Relaxed structures from a DFT study of B on C's site at the threading edge (a-type) dislocation in SiC (P63mc)

They can include metastable forms and reference structures, such as a clean host or a free molecule. Learned potentials proposed many of the starting structures, and made any amorphous part.

The defect in the dipole's cell (BC239Si240, charge +1), relaxed in r2SCAN:
480
Lattice="13.9724 -16.1839 0.0157 16.7774 16.1839 -0.0009 0 0 10.0766" pbc="T T T"
Si 3.01 -3.265 0.006
Si 8.908 -3.329 0.009
Si 11.857 -3.202 0.008
Si 9.953 -0.526 0.007
Si 19.146 -0.267 0.049
Si 23.35 -0.307 0.025
Si 4.044 2.108 0.01
Si 7.654 2.095 0.023
Si 22.55 2.536 0.014
Si 9.016 4.906 0.001
Si 21.187 5.216 0.01
Si 16.81 13.048 0
Si 4.809 -0.769 0.076
Si 7.118 -0.801 0.112
C 5.962 -3.467 1.85
C 14.831 -13.967 1.9
C 10.415 -11.257 1.89
C 13.486 -11.279 1.898
C 16.623 -11.315 1.907
C 8.998 -8.591 1.883
C 12.034 -8.61 1.892
C 15.115 -8.592 1.9
C 18.234 -8.571 1.906
C 21.336 -8.551 1.908
C 7.488 -6.003 1.876
C 10.507 -5.963 1.887
C 13.533 -5.909 1.895
C 16.623 -5.848 1.899
C 22.914 -5.789 1.903
C 19.764 -5.739 1.909
C 8.914 -3.364 1.884
C 3.024 -3.258 1.887
C 11.859 -3.227 1.896
C 14.893 -3.169 1.899
C 18.03 -3.051 1.905
C 24.621 -3.095 1.903
C 21.436 -3.028 1.891
C 7.305 -0.761 1.935
C 4.68 -0.677 1.926
C 1.835 -0.491 1.875
C 10.041 -0.547 1.886
C 12.977 -0.461 1.89
C 15.981 -0.398 1.891
C 26.539 -0.422 1.897
C 29.588 -0.445 1.896
C 23.481 -0.343 1.895
C 18.93 -0.116 1.941
C 4.099 2.099 1.896
C 7.509 2.056 1.904
C 10.788 2.209 1.894
C 28.493 2.246 1.894
C 13.896 2.292 1.885
C 25.46 2.295 1.888
C 16.85 2.417 1.868
C 22.566 2.503 1.907
C 19.715 2.653 1.875
C 5.82 4.811 1.893
C 8.984 4.879 1.901
C 12.114 4.966 1.891
C 15.163 5.04 1.882
C 24.191 5.036 1.876
C 18.147 5.139 1.872
C 21.185 5.164 1.876
C 10.479 7.658 1.892
C 13.568 7.696 1.887
C 16.609 7.73 1.881
C 19.65 7.708 1.879
C 22.728 7.662 1.878
C 21.202 10.225 1.875
C 18.177 10.339 1.883
C 12.06 10.378 1.887
C 15.138 10.381 1.885
C 16.817 13.035 1.886
C 13.764 13.06 1.886
Si 13.195 -14.862 2.526
Si 11.909 -12.166 2.525
Si 15.01 -12.186 2.524
Si 10.495 -9.494 2.524
Si 13.562 -9.498 2.526
Si 16.669 -9.498 2.526
Si 19.791 -9.516 2.525
Si 9.003 -6.855 2.523
Si 5.952 -6.805 2.522
Si 12.031 -6.841 2.525
Si 15.096 -6.79 2.525
Si 18.217 -6.722 2.526
Si 21.333 -6.694 2.528
Si 7.459 -4.288 2.516
Si 4.452 -4.24 2.515
Si 10.426 -4.213 2.522
Si 13.415 -4.123 2.525
Si 16.515 -4.042 2.526
Si 22.981 -3.976 2.53
Si 26.143 -4.016 2.531
Si 19.743 -3.867 2.536
Si 5.982 -1.767 2.511
Si 8.734 -1.621 2.521
Si 3.193 -1.497 2.533
Si 11.575 -1.441 2.521
Si 14.557 -1.381 2.517
Si 17.617 -1.27 2.517
Si 21.88 -1.268 2.536
Si 24.928 -1.313 2.524
Si 28.006 -1.349 2.528
B 20.375 -0.096 2.507
Si 5.705 0.981 2.472
Si 9.293 1.172 2.506
Si 2.361 1.257 2.505
Si 12.452 1.314 2.513
Si 26.902 1.349 2.523
Si 15.486 1.385 2.511
Si 23.897 1.424 2.52
Si 18.38 1.599 2.5
Si 4.206 3.913 2.501
Si 7.424 3.891 2.5
Si 10.602 4.012 2.51
Si 13.692 4.085 2.514
Si 25.636 4.068 2.52
Si 16.701 4.178 2.511
Si 19.673 4.348 2.513
Si 22.655 4.255 2.519
Si 8.935 6.714 2.515
Si 12.043 6.769 2.516
Si 15.104 6.814 2.517
Si 24.234 6.774 2.521
Si 18.124 6.867 2.518
Si 21.185 6.877 2.522
Si 19.666 9.432 2.521
Si 10.49 9.475 2.515
Si 13.591 9.482 2.516
Si 16.639 9.482 2.519
Si 18.269 12.088 2.521
Si 15.258 12.15 2.518
Si 17.062 14.809 2.515
Si 21.08 1.752 2.641
C 5.96 -1.855 4.327
C 13.227 -14.865 4.425
C 11.923 -12.174 4.42
C 15.025 -12.188 4.424
C 10.499 -9.506 4.415
C 13.568 -9.505 4.421
C 16.674 -9.499 4.428
C 19.794 -9.526 4.434
C 9.003 -6.869 4.406
C 12.028 -6.854 4.416
C 5.948 -6.813 4.402
C 15.092 -6.797 4.425
C 18.216 -6.724 4.433
C 21.329 -6.692 4.436
C 4.444 -4.268 4.387
C 7.459 -4.318 4.391
C 10.421 -4.239 4.405
C 13.394 -4.137 4.419
C 16.495 -4.048 4.43
C 26.154 -4.011 4.433
C 22.964 -3.935 4.445
C 19.724 -3.842 4.442
C 8.76 -1.696 4.402
C 3.232 -1.518 4.408
C 11.537 -1.466 4.415
C 14.518 -1.4 4.414
C 28.034 -1.354 4.424
C 17.594 -1.295 4.406
C 24.916 -1.297 4.421
C 21.782 -1.192 4.401
C 5.65 1.06 4.415
C 9.277 1.176 4.422
C 2.393 1.262 4.416
C 12.422 1.305 4.419
C 26.904 1.345 4.419
C 15.492 1.371 4.413
C 23.816 1.431 4.408
C 18.495 1.557 4.402
C 4.21 3.924 4.411
C 7.417 3.866 4.415
C 10.592 4.003 4.415
C 13.684 4.068 4.414
C 16.711 4.145 4.409
C 25.636 4.058 4.415
C 19.691 4.317 4.393
C 22.647 4.258 4.397
C 8.928 6.704 4.418
C 12.039 6.761 4.416
C 15.106 6.797 4.411
C 18.129 6.846 4.403
C 24.232 6.767 4.407
C 21.179 6.879 4.399
C 19.661 9.422 4.399
C 10.485 9.481 4.42
C 13.597 9.475 4.414
C 16.647 9.471 4.407
C 15.278 12.143 4.41
C 18.284 12.079 4.401
C 17.105 14.796 4.411
Si 14.858 -13.971 5.047
Si 10.428 -11.265 5.045
Si 13.5 -11.286 5.044
Si 16.629 -11.319 5.04
Si 9 -8.597 5.044
Si 12.038 -8.619 5.044
Si 15.116 -8.6 5.044
Si 18.235 -8.582 5.045
Si 21.335 -8.559 5.046
Si 7.485 -6.018 5.043
Si 10.501 -5.979 5.044
Si 13.521 -5.92 5.044
Si 16.611 -5.86 5.046
Si 19.76 -5.749 5.044
Si 5.956 -3.512 5.046
Si 8.902 -3.417 5.049
Si 3.047 -3.272 5.035
Si 11.827 -3.243 5.043
Si 14.856 -3.182 5.043
Si 17.997 -3.075 5.049
Si 24.632 -3.081 5.049
Si 4.792 -0.694 5.002
Si 12.911 -0.474 5.048
Si 15.911 -0.401 5.048
Si 26.565 -0.425 5.048
Si 23.423 -0.331 5.033
Si 18.861 -0.155 5.047
Si 7.503 2.016 5.04
Si 4.099 2.114 5.023
Si 10.769 2.206 5.038
Si 28.514 2.239 5.047
Si 13.88 2.281 5.041
Si 25.451 2.296 5.05
Si 19.861 2.617 5.031
Si 22.497 2.551 5.035
Si 5.819 4.8 5.03
Si 8.976 4.859 5.027
Si 12.104 4.957 5.034
Si 15.161 5.022 5.038
Si 24.197 5.038 5.048
Si 18.157 5.117 5.044
Si 21.18 5.18 5.042
Si 10.474 7.655 5.033
Si 13.569 7.688 5.036
Si 16.614 7.719 5.038
Si 19.647 7.708 5.04
Si 22.725 7.662 5.043
Si 21.199 10.215 5.04
Si 18.185 10.336 5.037
Si 12.068 10.379 5.036
Si 15.151 10.375 5.037
Si 16.847 13.029 5.036
Si 13.792 13.058 5.034
Si 22.906 -5.769 5.052
Si 21.386 -2.935 5.057
Si 7.274 -1.019 5.098
Si 9.969 -0.562 5.064
Si 1.907 -0.499 5.057
Si 29.64 -0.452 5.054
Si 16.889 2.392 5.055
C 14.851 -13.969 6.941
C 10.426 -11.252 6.93
C 13.493 -11.275 6.934
C 16.622 -11.312 6.936
C 9.003 -8.578 6.924
C 12.036 -8.601 6.931
C 15.114 -8.591 6.937
C 18.234 -8.584 6.943
C 21.336 -8.557 6.945
C 7.488 -5.991 6.917
C 10.497 -5.947 6.925
C 13.523 -5.902 6.934
C 16.617 -5.854 6.942
C 19.753 -5.752 6.943
C 22.884 -5.746 6.95
C 5.956 -3.492 6.907
C 3.041 -3.272 6.905
C 8.875 -3.347 6.915
C 11.821 -3.221 6.927
C 14.867 -3.17 6.933
C 18.012 -3.075 6.946
C 24.593 -3.069 6.946
C 5.134 -0.779 6.876
C 6.775 -0.805 6.889
C 2.03 -0.506 6.939
C 9.814 -0.549 6.941
C 12.881 -0.47 6.934
C 29.668 -0.451 6.941
C 15.923 -0.417 6.931
C 26.585 -0.424 6.935
C 18.958 -0.316 6.895
C 23.53 -0.342 6.914
C 4.101 2.114 6.926
C 7.592 2.088 6.937
C 10.81 2.225 6.933
C 28.519 2.243 6.934
C 13.9 2.287 6.93
C 25.487 2.296 6.929
C 16.899 2.356 6.931
C 22.596 2.547 6.892
C 19.782 2.579 6.893
C 5.831 4.792 6.932
C 9.002 4.895 6.923
C 12.122 4.979 6.926
C 15.179 5.029 6.924
C 18.17 5.122 6.918
C 24.197 5.057 6.924
C 21.183 5.19 6.908
C 10.476 7.675 6.928
C 13.573 7.701 6.926
C 16.618 7.729 6.92
C 19.648 7.723 6.914
C 22.726 7.683 6.916
C 21.198 10.233 6.913
C 18.182 10.346 6.916
C 12.056 10.393 6.929
C 15.147 10.387 6.923
C 16.844 13.037 6.919
C 13.775 13.065 6.923
C 21.308 -2.884 6.961
Si 4.581 -2.486 7.546
Si 13.342 -13.052 7.566
Si 16.513 -13.113 7.569
Si 11.982 -10.372 7.565
Si 15.076 -10.395 7.565
Si 18.226 -10.438 7.566
Si 8.96 -10.31 7.567
Si 7.493 -7.702 7.564
Si 10.522 -7.702 7.565
Si 13.566 -7.694 7.564
Si 16.661 -7.678 7.565
Si 19.778 -7.622 7.566
Si 5.96 -5.174 7.564
Si 8.967 -5.091 7.568
Si 11.971 -5.006 7.563
Si 15.026 -4.971 7.563
Si 18.138 -4.896 7.564
Si 24.489 -4.872 7.566
Si 21.313 -4.792 7.566
Si 7.346 -2.542 7.569
Si 10.252 -2.33 7.565
Si 13.262 -2.261 7.562
Si 16.336 -2.208 7.563
Si 26.249 -2.198 7.567
Si 19.524 -2.082 7.565
Si 23.068 -2.094 7.57
Si 3.754 0.342 7.566
Si 8.094 0.337 7.587
Si 0.553 0.445 7.56
Si 11.242 0.449 7.569
Si 14.303 0.507 7.566
Si 25.145 0.526 7.564
Si 28.197 0.475 7.568
Si 17.31 0.586 7.569
Si 22.329 0.843 7.564
Si 20.118 0.891 7.567
Si 5.839 2.924 7.569
Si 9.133 3.088 7.558
Si 12.293 3.188 7.558
Si 27.054 3.168 7.564
Si 15.337 3.254 7.561
Si 24.113 3.326 7.559
Si 18.271 3.392 7.551
Si 21.198 3.506 7.579
Si 7.391 5.766 7.553
Si 10.528 5.854 7.553
Si 13.622 5.915 7.556
Si 16.647 5.98 7.559
Si 19.66 6.014 7.564
Si 22.717 5.976 7.566
Si 21.19 8.526 7.561
Si 8.908 8.584 7.553
Si 12.024 8.593 7.554
Si 15.099 8.617 7.556
Si 18.142 8.606 7.558
Si 19.728 11.17 7.557
Si 13.633 11.286 7.554
Si 16.702 11.27 7.556
Si 18.422 13.907 7.555
Si 15.376 13.961 7.554
C 8.947 -10.308 9.447
C 7.494 -7.689 9.443
C 5.964 -5.145 9.435
C 8.984 -5.075 9.449
C 4.525 -2.474 9.429
C 7.404 -2.501 9.435
C 3.564 0.369 9.435
C 8.294 0.375 9.442
C 15.376 3.271 9.443
C 24.076 3.322 9.441
C 18.305 3.395 9.424
C 21.2 3.543 9.434
C 13.636 5.926 9.45
C 16.658 5.985 9.441
C 19.663 6.025 9.439
C 22.72 5.987 9.439
C 21.195 8.533 9.441
C 15.097 8.623 9.448
C 18.138 8.61 9.444
C 19.715 11.173 9.446
C 13.616 11.293 9.45
C 16.686 11.278 9.449
C 18.372 13.917 9.446
C 15.329 13.968 9.448
C 14.428 -15.726 9.459
C 16.483 -13.104 9.472
C 13.304 -13.043 9.462
C 11.967 -10.364 9.457
C 15.065 -10.387 9.466
C 18.226 -10.439 9.473
C 10.522 -7.695 9.452
C 13.567 -7.683 9.461
C 16.666 -7.67 9.467
C 19.777 -7.611 9.473
C 11.988 -4.989 9.458
C 15.045 -4.956 9.462
C 18.153 -4.88 9.468
C 24.477 -4.867 9.467
C 21.317 -4.795 9.468
C 10.304 -2.306 9.453
C 13.316 -2.242 9.459
C 16.39 -2.189 9.464
C 26.204 -2.19 9.466
C 19.581 -2.063 9.498
C 23.023 -2.094 9.473
C 11.354 0.471 9.45
C 14.4 0.526 9.455
C 25.022 0.544 9.457
C 28.116 0.485 9.46
C 17.455 0.601 9.459
C 20.403 0.899 9.461
C 22.037 0.859 9.455
C 5.843 2.882 9.466
C 9.168 3.103 9.465
C 12.334 3.203 9.456
C 27.015 3.179 9.453
C 7.393 5.767 9.46
C 10.54 5.864 9.457
C 8.91 8.587 9.456
C 12.023 8.6 9.452
Si 14.804 -13.964 10.086
Si 13.475 -11.269 10.084
Si 16.606 -11.307 10.087
Si 10.41 -11.241 10.082
Si 8.997 -8.568 10.081
Si 12.032 -8.592 10.082
Si 15.11 -8.584 10.083
Si 18.233 -8.58 10.084
Si 21.336 -8.552 10.086
Si 7.488 -5.968 10.082
Si 10.506 -5.938 10.082
Si 13.534 -5.89 10.082
Si 16.626 -5.844 10.08
Si 19.757 -5.755 10.085
Si 22.89 -5.756 10.081
Si 5.957 -3.429 10.065
Si 14.901 -3.154 10.082
Si 18.04 -3.06 10.084
Si 24.578 -3.064 10.085
Si 21.337 -2.944 10.08
Si 1.902 -0.495 10.068
Si 12.967 -0.452 10.081
Si 16.019 -0.397 10.081
Si 26.498 -0.412 10.086
Si 29.591 -0.442 10.087
Si 10.86 2.237 10.08
Si 13.944 2.303 10.075
Si 25.448 2.305 10.08
Si 28.476 2.25 10.083
Si 16.938 2.382 10.064
Si 19.819 2.589 10.082
Si 5.83 4.789 10.07
Si 12.139 4.99 10.075
Si 15.191 5.046 10.073
Si 18.184 5.134 10.072
Si 24.183 5.06 10.077
Si 10.483 7.679 10.072
Si 13.575 7.712 10.073
Si 16.619 7.738 10.076
Si 19.651 7.739 10.08
Si 22.731 7.696 10.08
Si 21.203 10.255 10.079
Si 12.049 10.399 10.071
Si 15.136 10.395 10.074
Si 18.172 10.352 10.078
Si 13.746 13.075 10.073

The defect in the dipole's cell (BC239Si240, charge +1), relaxed in r2SCAN:
480
Lattice="13.9724 -16.1839 0.0157 16.7774 16.1839 -0.0009 0 0 10.0766" pbc="T T T"
Si 3.008 -3.266 0.006
Si 8.906 -3.328 0.009
Si 11.855 -3.2 0.008
Si 9.954 -0.524 0.007
Si 12.972 -0.45 0.006
Si 16.032 -0.399 0.007
Si 4.045 2.109 0.008
Si 7.655 2.096 0.022
Si 10.862 2.238 0.004
Si 22.549 2.53 0.026
Si 19.829 2.567 0.025
Si 18.187 5.124 0.006
Si 21.185 5.209 0.018
Si 19.65 7.735 0.007
Si 22.728 7.693 0.006
Si 21.201 10.252 0.004
Si 4.808 -0.769 0.075
Si 7.116 -0.8 0.111
Si 19.195 -0.283 0.119
C 5.959 -3.469 1.85
C 14.831 -13.967 1.897
C 10.413 -11.257 1.889
C 13.484 -11.279 1.896
C 16.623 -11.313 1.905
C 8.994 -8.595 1.884
C 12.032 -8.609 1.892
C 15.113 -8.592 1.898
C 18.233 -8.568 1.902
C 21.334 -8.544 1.904
C 7.485 -6.005 1.877
C 10.503 -5.964 1.887
C 13.53 -5.908 1.894
C 16.618 -5.848 1.896
C 22.903 -5.771 1.894
C 19.762 -5.729 1.902
C 8.91 -3.363 1.885
C 3.022 -3.26 1.887
C 11.856 -3.226 1.896
C 14.889 -3.169 1.898
C 18.019 -3.055 1.899
C 24.617 -3.089 1.892
C 21.41 -2.979 1.859
C 7.3 -0.758 1.936
C 4.677 -0.679 1.925
C 1.833 -0.492 1.873
C 10.039 -0.546 1.886
C 12.979 -0.46 1.891
C 15.988 -0.399 1.892
C 26.533 -0.42 1.889
C 29.586 -0.445 1.892
C 23.474 -0.329 1.868
C 4.1 2.099 1.894
C 7.51 2.058 1.903
C 10.79 2.211 1.895
C 28.493 2.246 1.89
C 13.899 2.291 1.89
C 25.462 2.295 1.883
C 16.866 2.394 1.874
C 22.546 2.476 1.926
C 19.746 2.596 1.903
C 5.82 4.814 1.891
C 8.983 4.883 1.9
C 12.113 4.969 1.893
C 15.167 5.033 1.887
C 24.183 5.027 1.879
C 18.156 5.118 1.882
C 21.18 5.151 1.885
C 10.475 7.665 1.889
C 13.568 7.695 1.887
C 16.611 7.722 1.885
C 19.649 7.701 1.883
C 22.724 7.656 1.881
C 21.2 10.221 1.876
C 18.175 10.336 1.883
C 12.058 10.381 1.882
C 15.138 10.378 1.883
C 16.815 13.034 1.884
C 13.763 13.06 1.881
C 19.025 -0.186 2.047
Si 13.196 -14.861 2.523
Si 11.908 -12.165 2.522
Si 15.01 -12.185 2.521
Si 10.493 -9.494 2.524
Si 13.56 -9.497 2.524
Si 16.667 -9.495 2.523
Si 19.789 -9.513 2.521
Si 9 -6.857 2.524
Si 5.949 -6.809 2.524
Si 12.028 -6.84 2.524
Si 15.093 -6.789 2.523
Si 18.212 -6.717 2.521
Si 21.326 -6.686 2.522
Si 7.457 -4.289 2.516
Si 4.45 -4.243 2.516
Si 10.423 -4.212 2.522
Si 13.412 -4.121 2.524
Si 16.508 -4.041 2.524
Si 22.976 -3.958 2.52
Si 26.142 -4.014 2.524
Si 19.719 -3.854 2.525
Si 5.979 -1.768 2.51
Si 8.731 -1.618 2.521
Si 3.191 -1.499 2.532
Si 11.576 -1.439 2.522
Si 14.561 -1.379 2.521
Si 17.619 -1.276 2.541
Si 21.933 -1.266 2.518
Si 24.927 -1.312 2.513
Si 28.004 -1.349 2.522
Si 5.71 0.977 2.47
Si 9.296 1.176 2.506
Si 2.362 1.257 2.503
Si 12.454 1.315 2.517
Si 15.49 1.38 2.521
Si 23.902 1.436 2.518
Si 26.903 1.35 2.52
Si 18.396 1.569 2.533
Si 4.206 3.914 2.498
Si 7.424 3.893 2.499
Si 10.602 4.014 2.511
Si 13.692 4.083 2.518
Si 25.634 4.07 2.519
Si 16.705 4.163 2.521
Si 22.646 4.24 2.528
Si 19.68 4.314 2.527
Si 8.932 6.718 2.512
Si 12.041 6.772 2.516
Si 15.104 6.809 2.52
Si 24.229 6.768 2.523
Si 18.127 6.853 2.524
Si 21.181 6.867 2.527
Si 19.664 9.426 2.523
Si 10.485 9.483 2.51
Si 13.59 9.481 2.514
Si 16.64 9.476 2.52
Si 15.257 12.148 2.515
Si 18.267 12.085 2.52
Si 17.061 14.808 2.512
Si 21.086 1.686 2.729
B 20.355 -0.14 3.204
C 5.958 -1.856 4.327
C 21.808 -1.223 4.317
C 13.226 -14.864 4.422
C 11.922 -12.173 4.418
C 15.025 -12.187 4.421
C 10.498 -9.506 4.415
C 13.567 -9.503 4.42
C 16.673 -9.497 4.425
C 19.792 -9.523 4.43
C 9.002 -6.869 4.407
C 12.026 -6.853 4.415
C 5.946 -6.814 4.403
C 15.09 -6.794 4.423
C 18.213 -6.72 4.428
C 21.325 -6.687 4.429
C 4.442 -4.269 4.388
C 7.458 -4.318 4.392
C 10.419 -4.238 4.406
C 13.391 -4.135 4.419
C 16.492 -4.042 4.428
C 26.151 -4.008 4.426
C 22.961 -3.93 4.433
C 19.716 -3.832 4.43
C 8.758 -1.694 4.402
C 3.231 -1.52 4.407
C 11.535 -1.464 4.417
C 14.514 -1.395 4.418
C 28.034 -1.353 4.417
C 17.57 -1.278 4.418
C 24.917 -1.295 4.408
C 5.65 1.059 4.414
C 9.275 1.178 4.423
C 2.393 1.262 4.414
C 12.416 1.306 4.421
C 26.902 1.348 4.415
C 15.48 1.372 4.422
C 23.811 1.439 4.403
C 18.444 1.615 4.424
C 4.209 3.925 4.409
C 7.415 3.868 4.413
C 10.589 4.005 4.415
C 13.679 4.07 4.418
C 25.635 4.059 4.414
C 16.697 4.156 4.419
C 19.689 4.322 4.406
C 22.645 4.261 4.403
C 8.926 6.707 4.415
C 12.036 6.764 4.415
C 15.101 6.801 4.414
C 18.126 6.845 4.409
C 24.231 6.767 4.41
C 21.178 6.879 4.404
C 19.66 9.42 4.401
C 10.482 9.485 4.414
C 13.593 9.478 4.412
C 16.645 9.47 4.408
C 15.277 12.142 4.407
C 18.282 12.078 4.4
C 17.104 14.795 4.408
Si 18.927 -0.12 4.917
Si 14.859 -13.97 5.044
Si 10.427 -11.264 5.045
Si 13.5 -11.285 5.042
Si 16.629 -11.317 5.038
Si 8.999 -8.597 5.045
Si 12.036 -8.617 5.043
Si 15.114 -8.598 5.041
Si 18.233 -8.579 5.041
Si 21.332 -8.556 5.042
Si 7.483 -6.018 5.044
Si 10.499 -5.978 5.044
Si 13.519 -5.918 5.043
Si 16.609 -5.854 5.043
Si 22.903 -5.768 5.044
Si 19.754 -5.745 5.037
Si 5.955 -3.513 5.046
Si 8.9 -3.416 5.049
Si 3.046 -3.273 5.035
Si 11.825 -3.241 5.043
Si 14.852 -3.176 5.042
Si 24.632 -3.079 5.041
Si 17.983 -3.049 5.049
Si 21.374 -2.955 5.039
Si 4.791 -0.695 5.001
Si 12.912 -0.474 5.049
Si 29.641 -0.451 5.05
Si 26.569 -0.422 5.041
Si 23.442 -0.315 5.018
Si 7.504 2.018 5.039
Si 4.1 2.114 5.021
Si 10.768 2.207 5.039
Si 28.515 2.241 5.044
Si 13.877 2.279 5.046
Si 25.45 2.3 5.048
Si 22.476 2.557 5.042
Si 5.819 4.802 5.028
Si 8.974 4.861 5.026
Si 12.102 4.958 5.035
Si 15.155 5.027 5.043
Si 21.178 5.181 5.05
Si 10.472 7.656 5.03
Si 13.566 7.69 5.036
Si 16.611 7.718 5.041
Si 19.645 7.707 5.044
Si 22.724 7.661 5.045
Si 21.197 10.214 5.042
Si 18.183 10.334 5.037
Si 12.066 10.381 5.031
Si 15.149 10.374 5.035
Si 16.846 13.028 5.034
Si 13.792 13.058 5.029
Si 7.271 -1.018 5.098
Si 9.968 -0.561 5.064
Si 1.907 -0.499 5.055
Si 15.922 -0.405 5.051
Si 16.87 2.406 5.069
Si 19.831 2.63 5.063
Si 24.194 5.039 5.051
Si 18.15 5.116 5.053
C 18.987 -0.313 6.829
C 14.851 -13.968 6.938
C 10.425 -11.251 6.929
C 13.492 -11.274 6.931
C 16.621 -11.31 6.933
C 9.001 -8.577 6.925
C 12.034 -8.6 6.93
C 15.112 -8.59 6.935
C 18.233 -8.58 6.94
C 21.334 -8.553 6.941
C 7.486 -5.992 6.917
C 10.495 -5.946 6.925
C 13.521 -5.901 6.933
C 16.615 -5.851 6.939
C 19.751 -5.747 6.936
C 22.882 -5.742 6.941
C 5.955 -3.493 6.907
C 3.04 -3.273 6.904
C 8.873 -3.346 6.915
C 11.819 -3.219 6.927
C 14.865 -3.168 6.933
C 18.008 -3.07 6.944
C 24.594 -3.067 6.936
C 21.309 -2.878 6.941
C 5.132 -0.78 6.875
C 6.774 -0.804 6.889
C 2.03 -0.506 6.937
C 9.814 -0.548 6.941
C 12.884 -0.468 6.935
C 29.668 -0.451 6.937
C 15.93 -0.415 6.938
C 26.585 -0.424 6.927
C 23.524 -0.34 6.896
C 4.101 2.115 6.924
C 7.591 2.09 6.936
C 10.81 2.227 6.935
C 28.518 2.244 6.93
C 13.898 2.288 6.935
C 25.486 2.298 6.927
C 16.895 2.355 6.948
C 19.778 2.579 6.919
C 22.598 2.554 6.896
C 5.83 4.794 6.929
C 9 4.897 6.922
C 12.12 4.98 6.927
C 15.176 5.028 6.93
C 18.168 5.118 6.928
C 24.197 5.058 6.928
C 21.182 5.189 6.917
C 10.474 7.678 6.925
C 13.572 7.702 6.926
C 16.617 7.727 6.924
C 19.646 7.721 6.918
C 22.724 7.682 6.919
C 21.196 10.232 6.914
C 18.181 10.345 6.917
C 12.054 10.395 6.924
C 15.146 10.386 6.922
C 16.844 13.036 6.917
C 13.775 13.065 6.918
Si 4.58 -2.487 7.546
Si 19.518 -2.061 7.543
Si 8.906 8.587 7.548
Si 15.377 13.96 7.55
Si 13.342 -13.051 7.563
Si 16.513 -13.112 7.567
Si 11.982 -10.371 7.564
Si 15.076 -10.393 7.562
Si 18.225 -10.436 7.563
Si 8.959 -10.309 7.568
Si 7.491 -7.702 7.566
Si 10.52 -7.701 7.565
Si 13.564 -7.692 7.563
Si 16.66 -7.674 7.562
Si 19.776 -7.619 7.56
Si 5.958 -5.174 7.565
Si 8.965 -5.09 7.568
Si 11.969 -5.004 7.563
Si 15.024 -4.968 7.561
Si 18.135 -4.889 7.559
Si 24.488 -4.871 7.558
Si 21.311 -4.789 7.554
Si 7.344 -2.541 7.57
Si 10.251 -2.328 7.565
Si 13.262 -2.258 7.562
Si 16.334 -2.204 7.563
Si 26.25 -2.198 7.559
Si 23.067 -2.093 7.552
Si 3.754 0.343 7.565
Si 8.094 0.338 7.586
Si 0.553 0.446 7.557
Si 11.244 0.45 7.57
Si 14.311 0.507 7.569
Si 25.146 0.529 7.552
Si 28.198 0.476 7.563
Si 17.341 0.572 7.559
Si 20.118 0.88 7.568
Si 22.328 0.852 7.555
Si 5.839 2.925 7.567
Si 9.134 3.089 7.557
Si 12.294 3.188 7.56
Si 27.054 3.17 7.562
Si 15.338 3.25 7.571
Si 24.111 3.328 7.563
Si 18.267 3.388 7.571
Si 21.196 3.504 7.592
Si 7.391 5.768 7.55
Si 10.527 5.856 7.552
Si 13.622 5.914 7.559
Si 16.646 5.977 7.565
Si 19.658 6.011 7.571
Si 22.715 5.975 7.571
Si 21.188 8.524 7.564
Si 12.023 8.593 7.552
Si 15.099 8.615 7.557
Si 18.14 8.604 7.56
Si 19.727 11.168 7.557
Si 13.633 11.285 7.55
Si 16.702 11.269 7.555
Si 18.421 13.906 7.554
C 8.944 -10.309 9.448
C 7.492 -7.691 9.444
C 5.962 -5.146 9.436
C 8.982 -5.074 9.45
C 4.523 -2.474 9.428
C 7.402 -2.501 9.435
C 3.563 0.369 9.433
C 8.293 0.376 9.442
C 25.027 0.543 9.445
C 22.048 0.859 9.446
C 27.016 3.179 9.45
C 24.073 3.32 9.447
C 18.314 3.385 9.444
C 21.2 3.536 9.447
C 16.661 5.98 9.449
C 19.663 6.02 9.446
C 22.717 5.983 9.444
C 21.193 8.531 9.444
C 15.098 8.621 9.449
C 18.138 8.608 9.447
C 19.713 11.171 9.446
C 13.616 11.292 9.446
C 16.685 11.277 9.448
C 18.371 13.916 9.444
C 15.329 13.968 9.444
C 14.427 -15.726 9.456
C 16.483 -13.103 9.47
C 13.304 -13.043 9.459
C 11.966 -10.364 9.456
C 15.063 -10.386 9.464
C 18.225 -10.436 9.47
C 10.52 -7.695 9.452
C 13.564 -7.683 9.46
C 16.663 -7.668 9.464
C 19.776 -7.607 9.468
C 11.985 -4.988 9.457
C 15.042 -4.955 9.46
C 18.15 -4.879 9.463
C 24.476 -4.865 9.459
C 21.315 -4.79 9.456
C 10.302 -2.305 9.453
C 13.315 -2.242 9.459
C 16.389 -2.191 9.463
C 26.205 -2.191 9.458
C 19.585 -2.064 9.486
C 23.024 -2.092 9.454
C 11.356 0.472 9.451
C 14.408 0.525 9.458
C 28.117 0.485 9.455
C 17.487 0.584 9.476
C 20.419 0.882 9.47
C 5.843 2.884 9.465
C 9.168 3.106 9.465
C 12.336 3.204 9.458
C 15.382 3.267 9.453
C 7.392 5.771 9.458
C 10.54 5.867 9.457
C 13.637 5.925 9.453
C 8.908 8.592 9.451
C 12.023 8.601 9.45
Si 21.325 -2.937 10.046
Si 14.805 -13.963 10.083
Si 13.474 -11.267 10.082
Si 16.606 -11.306 10.084
Si 10.409 -11.241 10.081
Si 8.995 -8.569 10.083
Si 12.03 -8.591 10.082
Si 15.108 -8.583 10.081
Si 18.231 -8.577 10.08
Si 21.334 -8.548 10.081
Si 7.486 -5.969 10.082
Si 10.504 -5.937 10.082
Si 13.531 -5.889 10.081
Si 16.623 -5.842 10.077
Si 19.752 -5.75 10.076
Si 22.886 -5.75 10.071
Si 5.955 -3.429 10.065
Si 14.899 -3.152 10.082
Si 18.037 -3.058 10.077
Si 24.577 -3.063 10.071
Si 1.902 -0.495 10.066
Si 26.501 -0.412 10.075
Si 29.592 -0.442 10.082
Si 23.361 -0.302 10.07
Si 13.949 2.301 10.08
Si 25.449 2.307 10.075
Si 28.477 2.251 10.079
Si 16.947 2.368 10.074
Si 5.83 4.791 10.068
Si 9.016 4.908 10.076
Si 12.139 4.99 10.076
Si 15.194 5.041 10.079
Si 24.18 5.057 10.08
Si 10.481 7.682 10.069
Si 13.576 7.71 10.073
Si 16.62 7.733 10.079
Si 18.171 10.349 10.078
Si 12.049 10.4 10.066
Si 15.136 10.393 10.073
Si 16.81 13.047 10.075
Si 13.747 13.074 10.067
